Relaxed structures from a DFT study of one Cs atom on free-standing graphene with a 21.8° tilt boundary of pentagons and heptagons

They can include metastable forms and reference structures, such as a clean host or a free molecule. Learned potentials proposed many of the starting structures, and made any amorphous part.

A slab (C96Cs, net moment 0.5 μB), relaxed in r2SCAN+rVV10:
97
Lattice="13.051 0 0 0 19.346 0 0 0 14" pbc="T T F"
C 9.421 0.01 5.516
C 10.275 1.119 5.538
C 10.275 18.248 5.547
C 11.629 0.73 5.586
C 11.629 18.637 5.592
C 1.512 0.01 5.748
C 2.897 0.01 5.739
C 8.032 0.01 5.66
C 7.481 1.393 5.743
C 12.617 1.724 5.722
C 9.789 2.39 5.696
C 9.789 16.977 5.706
C 12.617 17.642 5.728
C 7.481 17.973 5.748
C 5.099 0.731 5.755
C 3.749 1.116 5.752
C 0.957 1.396 5.769
C 6.086 1.721 5.788
C 3.264 2.388 5.81
C 1.851 2.531 5.822
C 8.377 2.53 5.768
C 5.614 3.093 5.849
C 12.142 3.093 5.801
C 10.745 3.421 5.807
C 10.745 15.946 5.816
C 12.142 16.274 5.809
C 1.851 16.836 5.827
C 8.377 16.837 5.775
C 3.264 16.979 5.815
C 6.086 17.646 5.792
C 0.957 17.97 5.772
C 3.749 18.25 5.754
C 5.099 18.636 5.756
C 4.22 3.421 5.866
C 1.392 3.877 5.884
C 7.918 3.877 5.871
C 0.009 4.17 5.889
C 6.533 4.169 5.901
C 3.749 4.747 5.936
C 10.274 4.745 5.916
C 2.329 4.949 5.944
C 8.854 4.947 5.931
C 8.854 14.42 5.94
C 3.749 14.62 5.943
C 10.274 14.622 5.924
C 0.009 15.197 5.897
C 6.533 15.197 5.908
C 1.392 15.489 5.891
C 7.918 15.49 5.879
C 4.22 15.945 5.872
C 5.614 16.273 5.855
C 6.069 5.523 5.972
C 12.594 5.523 5.964
C 4.685 5.817 5.988
C 11.21 5.816 5.981
C 1.856 6.272 6.015
C 8.381 6.272 6.015
C 0.461 6.599 6.024
C 6.987 6.599 6.026
C 4.226 7.164 6.049
C 10.752 7.163 6.05
C 0.461 12.767 6.03
C 6.987 12.767 6.033
C 1.856 13.094 6.021
C 8.381 13.094 6.022
C 4.685 13.55 5.994
C 11.21 13.551 5.988
C 6.069 13.844 5.979
C 12.594 13.844 5.972
C 2.329 14.418 5.951
C 2.812 7.307 6.071
C 9.338 7.306 6.075
C 6.513 7.972 6.079
C 13.038 7.972 6.076
C 5.12 8.298 6.078
C 11.645 8.297 6.079
C 2.326 8.578 6.132
C 8.852 8.578 6.14
C 0.974 8.964 6.124
C 7.5 8.964 6.13
C 3.179 9.683 6.143
C 4.565 9.683 6.108
C 11.091 9.683 6.112
C 0.974 10.402 6.125
C 7.5 10.402 6.132
C 2.326 10.788 6.135
C 8.852 10.789 6.143
C 5.12 11.068 6.081
C 11.645 11.069 6.082
C 6.513 11.394 6.082
C 13.038 11.395 6.08
C 2.812 12.059 6.076
C 9.338 12.06 6.08
C 4.226 12.202 6.054
C 10.752 12.203 6.055
C 9.705 9.683 6.152
Cs 10.365 0.049 8.483

A slab (C96Cs, net moment 0.5 μB), relaxed in r2SCAN+rVV10:
97
Lattice="13.051 0 0 0 19.346 0 0 0 14" pbc="T T F"
C 9.416 0 5.517
C 10.27 1.108 5.544
C 10.27 18.238 5.543
C 11.624 0.719 5.59
C 11.624 18.627 5.59
C 1.507 0.001 5.742
C 2.892 0.001 5.733
C 8.027 0.001 5.655
C 5.095 0.721 5.743
C 3.745 1.107 5.74
C 7.476 1.384 5.731
C 12.613 1.715 5.715
C 9.784 2.38 5.69
C 9.784 16.967 5.699
C 12.612 17.633 5.724
C 7.476 17.964 5.739
C 5.095 18.627 5.749
C 0.952 1.387 5.757
C 6.081 1.711 5.771
C 3.259 2.379 5.79
C 1.846 2.521 5.802
C 8.372 2.52 5.753
C 5.61 3.084 5.823
C 12.138 3.083 5.785
C 4.215 3.412 5.838
C 10.74 3.411 5.79
C 7.913 3.868 5.845
C 10.74 15.936 5.807
C 5.61 16.264 5.844
C 12.138 16.264 5.801
C 1.846 16.827 5.821
C 8.372 16.827 5.766
C 3.259 16.969 5.809
C 6.081 17.637 5.783
C 0.952 17.961 5.767
C 3.744 18.241 5.75
C 1.387 3.868 5.856
C 0.004 4.161 5.862
C 6.528 4.16 5.87
C 3.744 4.738 5.9
C 10.269 4.736 5.887
C 2.324 4.94 5.908
C 8.849 4.938 5.899
C 6.064 5.514 5.933
C 12.59 5.514 5.929
C 4.68 5.808 5.946
C 11.206 5.807 5.945
C 2.324 14.409 5.934
C 8.849 14.41 5.921
C 3.744 14.61 5.926
C 10.269 14.612 5.908
C 0.004 15.187 5.884
C 6.528 15.188 5.892
C 1.387 15.48 5.879
C 7.913 15.48 5.865
C 4.215 15.936 5.861
C 1.851 6.264 5.971
C 8.376 6.263 5.973
C 0.456 6.59 5.981
C 6.982 6.59 5.983
C 4.221 7.155 6.001
C 10.747 7.154 6.006
C 2.808 7.298 6.021
C 9.333 7.297 6.028
C 6.508 7.963 6.031
C 13.033 7.963 6.029
C 5.115 8.289 6.03
C 11.64 8.288 6.034
C 5.115 11.059 6.041
C 11.64 11.059 6.044
C 6.508 11.385 6.043
C 13.033 11.385 6.042
C 2.808 12.05 6.04
C 9.333 12.05 6.044
C 4.221 12.193 6.02
C 10.747 12.194 6.023
C 0.456 12.758 6.002
C 6.982 12.758 6.002
C 1.851 13.085 5.994
C 8.376 13.085 5.994
C 4.68 13.54 5.97
C 11.206 13.541 5.966
C 6.064 13.834 5.955
C 12.59 13.834 5.951
C 2.322 8.569 6.077
C 8.848 8.569 6.087
C 0.969 8.955 6.072
C 7.495 8.955 6.078
C 3.174 9.674 6.09
C 4.561 9.674 6.06
C 9.7 9.674 6.101
C 11.086 9.674 6.066
C 0.969 10.392 6.079
C 7.495 10.393 6.084
C 2.322 10.779 6.087
C 8.848 10.779 6.096
Cs 10.363 19.318 8.483

A slab (C96Cs, net moment 0.6 μB), relaxed in r2SCAN+rVV10:
97
Lattice="13.051 0 0 0 19.346 0 0 0 14" pbc="T T F"
C 1.506 0 5.619
C 2.893 0 5.648
C 9.414 0 5.605
C 11.618 0.72 5.561
C 10.265 1.105 5.594
C 0.951 1.389 5.623
C 12.607 1.716 5.599
C 9.78 2.379 5.644
C 12.133 3.086 5.65
C 12.133 16.259 5.647
C 9.78 16.967 5.641
C 12.607 17.629 5.596
C 0.951 17.956 5.621
C 10.265 18.241 5.592
C 11.618 18.625 5.56
C 8.025 0 5.651
C 5.095 0.72 5.674
C 3.745 1.106 5.662
C 7.474 1.383 5.674
C 6.081 1.711 5.687
C 3.259 2.379 5.674
C 1.847 2.523 5.663
C 8.368 2.519 5.678
C 5.609 3.084 5.704
C 4.215 3.413 5.702
C 10.737 3.413 5.666
C 1.386 3.87 5.688
C 7.91 3.867 5.711
C 0.002 4.163 5.688
C 6.526 4.161 5.723
C 3.743 4.739 5.726
C 10.266 4.738 5.713
C 2.323 4.94 5.722
C 8.846 4.938 5.728
C 6.062 5.514 5.748
C 12.588 5.516 5.726
C 11.203 5.808 5.736
C 4.679 13.537 5.749
C 11.203 13.537 5.733
C 6.062 13.831 5.745
C 12.587 13.83 5.723
C 2.323 14.405 5.719
C 8.846 14.407 5.725
C 3.743 14.607 5.723
C 10.266 14.607 5.709
C 0.002 15.183 5.685
C 6.526 15.185 5.72
C 1.386 15.475 5.685
C 7.91 15.478 5.708
C 4.215 15.932 5.699
C 10.737 15.933 5.663
C 5.609 16.262 5.701
C 1.847 16.822 5.66
C 8.368 16.827 5.675
C 3.259 16.967 5.672
C 6.081 17.634 5.685
C 7.474 17.962 5.673
C 3.745 18.24 5.661
C 5.095 18.626 5.673
C 4.679 5.809 5.752
C 1.849 6.265 5.754
C 8.374 6.264 5.763
C 0.455 6.592 5.755
C 6.98 6.591 5.77
C 4.22 7.156 5.776
C 10.745 7.155 5.769
C 2.806 7.299 5.783
C 9.331 7.298 5.784
C 6.506 7.963 5.791
C 13.032 7.963 5.779
C 5.113 8.289 5.79
C 11.639 8.289 5.78
C 2.32 8.569 5.81
C 8.845 8.569 5.814
C 0.967 8.955 5.803
C 7.493 8.955 5.812
C 3.172 9.673 5.816
C 4.559 9.673 5.802
C 9.698 9.673 5.816
C 11.084 9.673 5.795
C 0.967 10.39 5.803
C 7.493 10.391 5.811
C 2.32 10.776 5.809
C 8.845 10.777 5.812
C 5.113 11.056 5.789
C 11.639 11.057 5.779
C 6.506 11.383 5.789
C 13.032 11.382 5.778
C 2.806 12.047 5.781
C 9.331 12.048 5.782
C 4.22 12.189 5.774
C 10.745 12.19 5.766
C 0.455 12.754 5.753
C 6.98 12.755 5.767
C 1.849 13.081 5.751
C 8.374 13.082 5.76
Cs 12.773 19.338 8.44

A slab (C96), relaxed in r2SCAN+rVV10:
96
Lattice="13.051 0 0 0 19.346 0 0 0 14" pbc="T T F"
C 2.898 0.01 6.839
C 9.424 0.01 6.821
C 11.629 0.729 6.838
C 3.75 1.115 6.848
C 10.275 1.116 6.829
C 3.75 18.251 6.848
C 10.275 18.251 6.829
C 11.629 18.638 6.838
C 1.512 0.01 6.866
C 8.037 0.01 6.858
C 5.104 0.729 6.855
C 0.957 1.395 6.889
C 7.483 1.396 6.887
C 6.089 1.721 6.893
C 12.615 1.721 6.885
C 3.264 2.386 6.899
C 9.79 2.386 6.885
C 1.85 2.529 6.916
C 8.376 2.529 6.909
C 5.615 3.094 6.936
C 12.141 3.094 6.928
C 4.221 3.421 6.946
C 10.747 3.421 6.934
C 4.221 15.945 6.946
C 10.747 15.945 6.935
C 5.615 16.272 6.937
C 12.141 16.272 6.928
C 1.85 16.837 6.917
C 8.376 16.837 6.909
C 3.264 16.981 6.9
C 9.79 16.981 6.886
C 6.089 17.645 6.894
C 12.615 17.645 6.885
C 0.957 17.971 6.89
C 7.483 17.971 6.887
C 5.104 18.638 6.855
C 1.391 3.877 6.967
C 7.917 3.877 6.964
C 0.007 4.17 6.976
C 6.533 4.17 6.979
C 3.749 4.746 7.004
C 10.275 4.746 6.996
C 2.327 4.948 7.012
C 8.852 4.948 7.007
C 6.069 5.524 7.034
C 12.594 5.524 7.03
C 4.685 5.817 7.047
C 11.21 5.817 7.042
C 4.685 13.55 7.047
C 11.21 13.55 7.042
C 6.069 13.843 7.034
C 12.594 13.843 7.031
C 2.327 14.419 7.012
C 8.852 14.419 7.008
C 3.749 14.621 7.004
C 10.275 14.621 6.997
C 0.007 15.197 6.977
C 6.533 15.197 6.98
C 1.391 15.49 6.967
C 7.917 15.49 6.964
C 1.855 6.272 7.07
C 8.38 6.272 7.068
C 0.461 6.599 7.077
C 6.986 6.599 7.078
C 4.226 7.164 7.098
C 10.751 7.165 7.095
C 2.812 7.308 7.118
C 9.337 7.308 7.116
C 6.512 7.972 7.121
C 13.038 7.972 7.119
C 5.119 8.298 7.122
C 11.644 8.298 7.119
C 4.564 9.683 7.148
C 11.09 9.683 7.145
C 5.119 11.068 7.122
C 11.644 11.068 7.119
C 6.512 11.394 7.121
C 13.038 11.394 7.119
C 2.812 12.059 7.118
C 9.337 12.059 7.116
C 4.226 12.202 7.099
C 10.751 12.202 7.095
C 0.461 12.767 7.077
C 6.986 12.767 7.079
C 1.855 13.094 7.071
C 8.38 13.094 7.069
C 2.326 8.578 7.17
C 8.852 8.578 7.17
C 0.973 8.965 7.161
C 7.498 8.965 7.162
C 3.178 9.683 7.179
C 9.704 9.683 7.178
C 0.973 10.402 7.161
C 7.498 10.402 7.162
C 2.326 10.789 7.17
C 8.852 10.789 7.17
